Relaxed point defects in Zn2VN3 (Cmc21)

Each is one defect in a periodic cell, named by the atoms that it adds and removes. Nearby atoms may have rearranged, and its site needn't be the most stable one. Unless it was free, the lattice is the bulk crystal's, which may come from another functional.

One N vacancy (N47V16Zn32, net moment 1 μB), relaxed in r2SCAN:
95
Lattice="9.4751 -5.5551 0 -18.9501 0 0 0 5.5551 -10.4506" pbc="T T T"
Zn -1.568 0.91 -10.442
Zn 1.585 0.911 -10.439
Zn -12.628 3.685 -10.447
Zn -6.311 3.687 -10.438
Zn -3.157 3.686 -10.442
Zn 3.163 3.69 -10.445
Zn -7.892 0.918 -10.306
N -4.746 0.796 -8.635
N 4.726 0.789 -8.637
N -9.442 3.585 -8.641
N 0.025 3.604 -8.627
N -10.898 0.965 -8.431
N -1.435 1.004 -8.419
N 1.452 1.001 -8.418
N -6.188 3.718 -8.411
N -15.677 3.807 -8.42
N -12.767 3.763 -8.423
N -3.292 3.772 -8.417
V -4.736 -0.913 -7.891
V 4.726 -0.933 -7.892
Zn -7.887 -0.738 -7.881
Zn -6.413 1.772 -7.878
V -9.497 1.871 -7.95
V 0.013 1.878 -7.889
Zn -1.576 -0.914 -7.82
Zn 1.598 -0.912 -7.815
Zn 7.905 -0.942 -7.804
Zn -12.649 1.846 -7.836
Zn -3.163 1.855 -7.825
Zn 3.154 1.885 -7.828
N -4.732 -0.815 -6.027
N 4.738 -0.818 -6.032
N -9.454 1.987 -6.038
N 0.01 1.97 -6.027
N -10.918 -1.008 -5.794
N -8.034 -0.992 -5.847
N -1.439 -1.011 -5.808
N 1.456 -1.003 -5.807
N -15.647 1.774 -5.81
N -12.758 1.76 -5.818
N -6.182 1.756 -5.847
N -3.287 1.767 -5.807
V -9.464 -1.872 -5.282
V 0.014 -1.886 -5.273
V -14.207 0.897 -5.28
V -4.736 0.897 -5.286
Zn -6.325 -1.862 -5.23
Zn -3.149 -1.878 -5.223
Zn 3.16 -1.889 -5.23
Zn 6.315 -1.874 -5.213
Zn -11.025 0.923 -5.225
Zn -7.908 0.922 -5.232
Zn -1.566 0.9 -5.213
Zn 1.587 0.904 -5.214
N -9.458 -1.977 -3.414
N 0.014 -1.976 -3.397
N -14.21 0.803 -3.415
N -4.738 0.802 -3.42
N -12.763 -1.781 -3.193
N -6.175 -1.785 -3.202
N -3.289 -1.78 -3.198
N 3.298 -1.779 -3.2
N -17.498 0.999 -3.192
N -10.911 0.999 -3.194
N -8.023 0.999 -3.2
N -1.432 0.999 -3.186
V -9.46 -3.687 -2.655
V 0.01 -3.685 -2.662
V -14.208 -0.91 -2.666
V -4.735 -0.911 -2.669
Zn -6.313 -3.696 -2.591
Zn -3.153 -3.696 -2.609
Zn 3.164 -3.693 -2.609
Zn 6.319 -3.698 -2.608
Zn -11.041 -0.917 -2.611
Zn -7.887 -0.912 -2.608
Zn -1.569 -0.921 -2.605
Zn 1.585 -0.909 -2.586
N -9.443 -3.594 -0.781
N 0.012 -3.575 -0.792
N -14.208 -0.811 -0.801
N -4.736 -0.812 -0.801
N -6.192 -3.792 -0.56
N -3.294 -3.786 -0.582
N 3.3 -3.777 -0.584
N 6.186 -3.787 -0.582
N -10.909 -1.008 -0.582
N -8.017 -0.998 -0.587
N -1.441 -1.008 -0.576
N 1.451 -0.972 -0.555
V 4.739 -4.656 -0.052
V -9.46 -1.873 -0.054
V -4.735 -4.657 -0.05
Zn 7.908 -4.644 -0.017
V 0.009 -1.868 -0.04
